Relaxed structures from a DFT study of cyclo[CH(SiCl3)CHCHCHCH] adsorbed on Si-terminated tetragonal MoSi2(112)

They can include metastable forms and reference structures, such as a clean host or a free molecule. Learned potentials proposed many of the starting structures, and made any amorphous part.

A slab (C5Cl3H5Mo24Si61), relaxed in rev-vdW-DF2 with the first 48 atoms held:
98
Lattice="12.8556 0 0 -3.222 9.6417 0 0 0 27.5" pbc="T T F"
Si 3.178 3.18 6
Si 9.606 3.18 6
Si -0.039 6.394 6
Si 6.389 6.394 6
Si 3.172 9.608 6
Si 9.6 9.608 6
Si 5.609 2.397 6.673
Si 12.036 2.397 6.673
Si 2.392 5.611 6.673
Si 8.82 5.611 6.673
Si -0.825 8.825 6.673
Si 5.603 8.825 6.673
Mo 1.581 1.583 7.321
Mo 8.009 1.583 7.321
Mo 4.793 4.797 7.321
Mo 11.22 4.797 7.321
Mo 1.576 8.011 7.321
Mo 8.004 8.011 7.321
Si 3.982 0.769 7.968
Si 10.41 0.769 7.968
Si 0.765 3.983 7.968
Si 7.193 3.983 7.968
Si 3.977 7.197 7.968
Si 10.404 7.197 7.968
Si 3.196 3.199 8.641
Si 9.624 3.199 8.641
Si -0.02 6.413 8.641
Si 6.407 6.413 8.641
Si 3.191 9.627 8.641
Si 9.619 9.627 8.641
Mo 5.597 2.385 9.289
Mo 12.024 2.385 9.289
Mo 2.38 5.599 9.289
Mo 8.808 5.599 9.289
Mo -0.836 8.813 9.289
Mo 5.591 8.813 9.289
Si 1.57 1.571 9.937
Si 7.997 1.571 9.937
Si 4.781 4.785 9.937
Si 11.209 4.785 9.937
Si 1.564 7.999 9.937
Si 7.992 7.999 9.937
Si 4 0.787 10.609
Si 10.428 0.787 10.609
Si 0.784 4.001 10.609
Si 7.212 4.001 10.609
Si 3.995 7.215 10.609
Si 10.423 7.215 10.609
Mo 9.619 3.189 11.25
Mo -0.026 6.402 11.247
Mo 3.186 3.201 11.259
Mo 6.394 6.401 11.266
Mo 3.197 9.616 11.269
Mo 9.611 9.617 11.272
Si 5.56 2.428 11.826
Si 12.037 2.41 11.846
Si 2.382 5.626 11.844
Si 8.834 5.609 11.849
Si 5.617 8.782 11.848
Si -0.822 8.824 11.862
Si 8.083 1.622 12.57
Si 1.596 1.562 12.739
Si 1.583 8.017 12.672
Si 4.816 4.776 12.755
Si 11.216 4.788 12.787
Si 7.985 8.012 12.782
Mo 4.015 0.785 13.122
Mo 10.439 0.811 13.178
Mo 0.811 4.021 13.169
Mo 7.246 4.005 13.161
Mo -2.413 7.226 13.163
Mo 3.999 7.241 13.191
Si -0.01 6.374 13.812
Si 3.236 3.081 13.879
Si 9.638 3.211 13.858
Si 6.355 6.42 13.884
Si 9.654 9.566 13.873
Si 6.071 2.001 14.139
Si 5.308 9.199 14.232
Si -0.65 2.334 14.31
Si 2.676 5.423 14.298
Si 8.773 5.753 14.315
Si -0.619 8.714 14.463
Si 2.799 9.22 14.509
H 4.032 1.01 15.874
C -0.202 8.764 16.397
C 2.234 9.033 16.403
C 4.133 0.181 16.608
C 0.491 7.491 16.773
C 1.833 7.638 16.777
H -1.139 8.96 16.943
H -0.042 6.561 16.978
H 2.555 6.853 17.002
H 3.085 9.419 16.991
Si 4.02 1.12 18.213
Cl 2.236 2.151 18.21
Cl 5.557 2.492 18.244
Cl 0.898 9.611 19.904

A slab (C5Cl3H5Mo24Si61), relaxed in rev-vdW-DF2 with the first 48 atoms held:
98
Lattice="12.8556 0 0 -3.222 9.6417 0 0 0 27.5" pbc="T T F"
Si 3.178 3.18 6
Si 9.606 3.18 6
Si -0.039 6.394 6
Si 6.389 6.394 6
Si 3.172 9.608 6
Si 9.6 9.608 6
Si 5.609 2.397 6.673
Si 12.036 2.397 6.673
Si 2.392 5.611 6.673
Si 8.82 5.611 6.673
Si -0.825 8.825 6.673
Si 5.603 8.825 6.673
Mo 1.581 1.583 7.321
Mo 8.009 1.583 7.321
Mo 4.793 4.797 7.321
Mo 11.22 4.797 7.321
Mo 1.576 8.011 7.321
Mo 8.004 8.011 7.321
Si 3.982 0.769 7.968
Si 10.41 0.769 7.968
Si 0.765 3.983 7.968
Si 7.193 3.983 7.968
Si 3.977 7.197 7.968
Si 10.404 7.197 7.968
Si 3.196 3.199 8.641
Si 9.624 3.199 8.641
Si -0.02 6.413 8.641
Si 6.407 6.413 8.641
Si 3.191 9.627 8.641
Si 9.619 9.627 8.641
Mo 5.597 2.385 9.289
Mo 12.024 2.385 9.289
Mo 2.38 5.599 9.289
Mo 8.808 5.599 9.289
Mo -0.836 8.813 9.289
Mo 5.591 8.813 9.289
Si 1.57 1.571 9.937
Si 7.997 1.571 9.937
Si 4.781 4.785 9.937
Si 11.209 4.785 9.937
Si 1.564 7.999 9.937
Si 7.992 7.999 9.937
Si 4 0.787 10.609
Si 10.428 0.787 10.609
Si 0.784 4.001 10.609
Si 7.212 4.001 10.609
Si 3.995 7.215 10.609
Si 10.423 7.215 10.609
Mo 6.397 6.403 11.233
Mo 9.616 9.624 11.245
Mo 3.192 3.191 11.261
Mo 9.612 3.196 11.269
Mo -0.024 6.402 11.258
Mo 3.188 9.617 11.27
Si 5.613 2.401 11.844
Si 12.046 2.401 11.839
Si 2.381 5.63 11.847
Si -0.818 8.829 11.842
Si 8.832 5.603 11.862
Si 5.601 8.831 11.866
Si 1.583 1.587 12.739
Si 4.782 4.763 12.691
Si 7.999 8 12.715
Si 8.04 1.563 12.754
Si 11.202 4.808 12.779
Si 1.575 8.004 12.757
Mo 10.424 7.237 13.147
Mo 4.026 0.805 13.17
Mo 10.453 0.788 13.155
Mo 0.804 4.023 13.171
Mo 7.23 4.028 13.175
Mo 4.026 7.231 13.174
Si 6.333 6.322 13.782
Si 9.621 9.633 13.83
Si 3.209 3.135 13.871
Si 9.586 3.218 13.884
Si -0.028 6.389 13.859
Si 3.24 9.559 13.877
Si 5.851 2.282 14.3
Si 12.014 2.481 14.293
Si 2.622 5.505 14.307
Si -0.778 8.841 14.303
Si 8.691 5.91 14.499
Si 5.975 8.647 14.509
H 8.523 8.461 15.653
C 8.2 6.383 16.377
C 6.445 8.155 16.389
C 7.988 7.927 16.469
C 6.849 5.846 16.699
C 5.897 6.809 16.708
H 6.658 4.781 16.842
H 4.832 6.628 16.862
H 9.006 5.998 17.024
H 6.073 8.964 17.039
Cl 11.713 1.083 17.932
Cl -2.065 8.306 17.955
Si 8.765 8.684 17.985
Cl 7.98 7.956 19.731

A slab (C5Cl3H5Mo24Si61), relaxed in rev-vdW-DF2 with the first 48 atoms held:
98
Lattice="12.8556 0 0 -3.222 9.6417 0 0 0 27.5" pbc="T T F"
Si 3.178 3.18 6
Si 9.606 3.18 6
Si -0.039 6.394 6
Si 6.389 6.394 6
Si 3.172 9.608 6
Si 9.6 9.608 6
Si 5.609 2.397 6.673
Si 12.036 2.397 6.673
Si 2.392 5.611 6.673
Si 8.82 5.611 6.673
Si -0.825 8.825 6.673
Si 5.603 8.825 6.673
Mo 1.581 1.583 7.321
Mo 8.009 1.583 7.321
Mo 4.793 4.797 7.321
Mo 11.22 4.797 7.321
Mo 1.576 8.011 7.321
Mo 8.004 8.011 7.321
Si 3.982 0.769 7.968
Si 10.41 0.769 7.968
Si 0.765 3.983 7.968
Si 7.193 3.983 7.968
Si 3.977 7.197 7.968
Si 10.404 7.197 7.968
Si 3.196 3.199 8.641
Si 9.624 3.199 8.641
Si -0.02 6.413 8.641
Si 6.407 6.413 8.641
Si 3.191 9.627 8.641
Si 9.619 9.627 8.641
Mo 5.597 2.385 9.289
Mo 12.024 2.385 9.289
Mo 2.38 5.599 9.289
Mo 8.808 5.599 9.289
Mo -0.836 8.813 9.289
Mo 5.591 8.813 9.289
Si 1.57 1.571 9.937
Si 7.997 1.571 9.937
Si 4.781 4.785 9.937
Si 11.209 4.785 9.937
Si 1.564 7.999 9.937
Si 7.992 7.999 9.937
Si 4 0.787 10.609
Si 10.428 0.787 10.609
Si 0.784 4.001 10.609
Si 7.212 4.001 10.609
Si 3.995 7.215 10.609
Si 10.423 7.215 10.609
Mo 6.399 6.405 11.219
Mo 3.192 3.191 11.261
Mo 9.612 3.196 11.268
Mo -0.024 6.402 11.257
Mo 3.188 9.618 11.272
Mo 9.617 9.624 11.251
Si 5.613 2.401 11.844
Si 12.046 2.4 11.842
Si 2.381 5.632 11.848
Si -0.818 8.828 11.845
Si 8.838 5.601 11.863
Si 5.6 8.836 11.867
Si 1.575 1.581 12.742
Si 4.776 4.756 12.695
Si 8.008 8.01 12.719
Si 8.039 1.563 12.757
Si 11.204 4.806 12.782
Si 1.573 8.005 12.761
Mo 10.425 7.234 13.15
Mo 4.024 0.806 13.17
Mo 10.45 0.788 13.16
Mo 0.805 4.022 13.172
Mo 7.228 4.032 13.175
Mo 4.029 7.23 13.174
Si 6.35 6.343 13.71
Si 3.204 3.132 13.871
Si 9.583 3.219 13.883
Si -0.026 6.391 13.857
Si 3.239 9.559 13.88
Si 9.602 9.618 13.865
Si 5.85 2.287 14.302
Si 12.012 2.485 14.294
Si 2.631 5.502 14.31
Si -0.795 8.859 14.304
Si 8.667 5.941 14.511
Si 5.989 8.629 14.525
H 6.052 6.003 15.905
C 8.2 6.399 16.402
C 6.443 8.148 16.413
C 6.672 6.62 16.6
C 8.755 7.756 16.703
C 7.8 8.707 16.71
H 11.197 0.13 16.867
H 9.82 7.935 16.853
H 8.619 5.594 17.029
H 5.64 8.56 17.047
Si 6.047 5.976 18.241
Cl 6.401 3.95 18.33
Cl 4.017 6.286 18.331
Cl 6.928 6.875 19.856

A slab (C5Cl3H5Mo24Si61), relaxed in rev-vdW-DF2 with the first 48 atoms held:
98
Lattice="12.8556 0 0 -3.222 9.6417 0 0 0 27.5" pbc="T T F"
Si 3.178 3.18 6
Si 9.606 3.18 6
Si -0.039 6.394 6
Si 6.389 6.394 6
Si 3.172 9.608 6
Si 9.6 9.608 6
Si 5.609 2.397 6.673
Si 12.036 2.397 6.673
Si 2.392 5.611 6.673
Si 8.82 5.611 6.673
Si -0.825 8.825 6.673
Si 5.603 8.825 6.673
Mo 1.581 1.583 7.321
Mo 8.009 1.583 7.321
Mo 4.793 4.797 7.321
Mo 11.22 4.797 7.321
Mo 1.576 8.011 7.321
Mo 8.004 8.011 7.321
Si 3.982 0.769 7.968
Si 10.41 0.769 7.968
Si 0.765 3.983 7.968
Si 7.193 3.983 7.968
Si 3.977 7.197 7.968
Si 10.404 7.197 7.968
Si 3.196 3.199 8.641
Si 9.624 3.199 8.641
Si -0.02 6.413 8.641
Si 6.407 6.413 8.641
Si 3.191 9.627 8.641
Si 9.619 9.627 8.641
Mo 5.597 2.385 9.289
Mo 12.024 2.385 9.289
Mo 2.38 5.599 9.289
Mo 8.808 5.599 9.289
Mo -0.836 8.813 9.289
Mo 5.591 8.813 9.289
Si 1.57 1.571 9.937
Si 7.997 1.571 9.937
Si 4.781 4.785 9.937
Si 11.209 4.785 9.937
Si 1.564 7.999 9.937
Si 7.992 7.999 9.937
Si 4 0.787 10.609
Si 10.428 0.787 10.609
Si 0.784 4.001 10.609
Si 7.212 4.001 10.609
Si 3.995 7.215 10.609
Si 10.423 7.215 10.609
Mo 9.613 3.189 11.244
Mo 3.199 3.187 11.259
Mo -0.034 6.417 11.263
Mo 6.397 6.406 11.267
Mo 3.183 9.62 11.259
Mo 9.61 9.617 11.28
Si 5.616 2.391 11.848
Si 2.403 5.577 11.831
Si 8.846 5.591 11.844
Si 5.615 8.823 11.847
Si 12.043 2.405 11.864
Si -0.865 8.84 11.851
Si 1.604 8.056 12.579
Si 4.772 4.809 12.718
Si 11.234 4.808 12.7
Si 7.998 8.031 12.731
Si 1.564 1.581 12.805
Si 7.991 1.591 12.751
Mo 0.791 4.021 13.112
Mo 4.021 0.794 13.179
Mo 10.446 0.798 13.159
Mo 7.236 4.021 13.169
Mo -2.411 7.224 13.193
Mo 3.997 7.248 13.173
Si 9.608 3.168 13.794
Si 6.359 0.012 13.864
Si 3.093 3.234 13.879
Si 6.305 6.428 13.87
Si 9.612 9.629 13.897
Si 2.088 5.973 14.193
Si -0.474 8.54 14.241
Si 5.46 2.661 14.305
Si 8.634 5.907 14.29
Si 5.507 9.049 14.309
Si -0.765 2.472 14.464
Si -0.357 6.035 14.5
H 10.45 4.411 15.693
C -0.812 3.015 16.379
C -0.601 5.471 16.392
C 11.215 4.328 16.492
C 0.539 3.457 16.843
H 11.626 2.162 16.941
C 0.651 4.801 16.869
H -0.878 6.38 16.954
H 1.341 2.755 17.076
H 1.551 5.35 17.151
Cl 8.802 2.811 17.891
Si 10.134 4.376 18.016
Cl 9.063 6.137 18.005
Cl 11.156 4.243 19.785

A slab (C5Cl3H5Mo24Si61), relaxed in rev-vdW-DF2 with the first 48 atoms held:
98
Lattice="12.8556 0 0 -3.222 9.6417 0 0 0 27.5" pbc="T T F"
Si 3.178 3.18 6
Si 9.606 3.18 6
Si -0.039 6.394 6
Si 6.389 6.394 6
Si 3.172 9.608 6
Si 9.6 9.608 6
Si 5.609 2.397 6.673
Si 12.036 2.397 6.673
Si 2.392 5.611 6.673
Si 8.82 5.611 6.673
Si -0.825 8.825 6.673
Si 5.603 8.825 6.673
Mo 1.581 1.583 7.321
Mo 8.009 1.583 7.321
Mo 4.793 4.797 7.321
Mo 11.22 4.797 7.321
Mo 1.576 8.011 7.321
Mo 8.004 8.011 7.321
Si 3.982 0.769 7.968
Si 10.41 0.769 7.968
Si 0.765 3.983 7.968
Si 7.193 3.983 7.968
Si 3.977 7.197 7.968
Si 10.404 7.197 7.968
Si 3.196 3.199 8.641
Si 9.624 3.199 8.641
Si -0.02 6.413 8.641
Si 6.407 6.413 8.641
Si 3.191 9.627 8.641
Si 9.619 9.627 8.641
Mo 5.597 2.385 9.289
Mo 12.024 2.385 9.289
Mo 2.38 5.599 9.289
Mo 8.808 5.599 9.289
Mo -0.836 8.813 9.289
Mo 5.591 8.813 9.289
Si 1.57 1.571 9.937
Si 7.997 1.571 9.937
Si 4.781 4.785 9.937
Si 11.209 4.785 9.937
Si 1.564 7.999 9.937
Si 7.992 7.999 9.937
Si 4 0.787 10.609
Si 10.428 0.787 10.609
Si 0.784 4.001 10.609
Si 7.212 4.001 10.609
Si 3.995 7.215 10.609
Si 10.423 7.215 10.609
Mo 6.397 6.403 11.233
Mo 9.616 9.624 11.245
Mo 3.192 3.191 11.261
Mo 9.612 3.196 11.269
Mo -0.024 6.402 11.258
Mo 3.188 9.618 11.27
Si 5.614 2.4 11.844
Si 12.045 2.401 11.839
Si 2.382 5.63 11.847
Si -0.819 8.83 11.842
Si 8.832 5.603 11.862
Si 5.601 8.831 11.866
Si 1.583 1.587 12.74
Si 4.783 4.763 12.691
Si 7.998 8.001 12.715
Si 8.04 1.562 12.755
Si 11.202 4.807 12.779
Si 1.575 8.004 12.755
Mo 10.424 7.237 13.146
Mo 4.025 0.805 13.17
Mo 10.453 0.788 13.156
Mo 0.804 4.023 13.171
Mo 7.23 4.028 13.175
Mo 4.026 7.231 13.174
Si 6.334 6.322 13.782
Si 9.623 9.632 13.83
Si 3.209 3.136 13.87
Si 9.588 3.217 13.884
Si -0.028 6.387 13.859
Si 3.239 9.559 13.877
Si 5.85 2.283 14.301
Si 12.021 2.474 14.294
Si 2.62 5.506 14.308
Si -0.771 8.834 14.302
Si 8.695 5.909 14.498
Si 5.973 8.645 14.51
H 8.517 8.464 15.653
C 8.207 6.385 16.377
C 6.441 8.146 16.387
C 7.985 7.928 16.469
C 6.86 5.839 16.7
C 5.901 6.794 16.705
H 6.676 4.773 16.843
H 4.837 6.607 16.855
H 9.018 6.006 17.023
H 6.061 8.949 17.041
Cl 11.65 1.09 17.935
Cl -2.071 8.368 17.948
Si 8.752 8.697 17.983
Cl 7.989 7.95 19.731
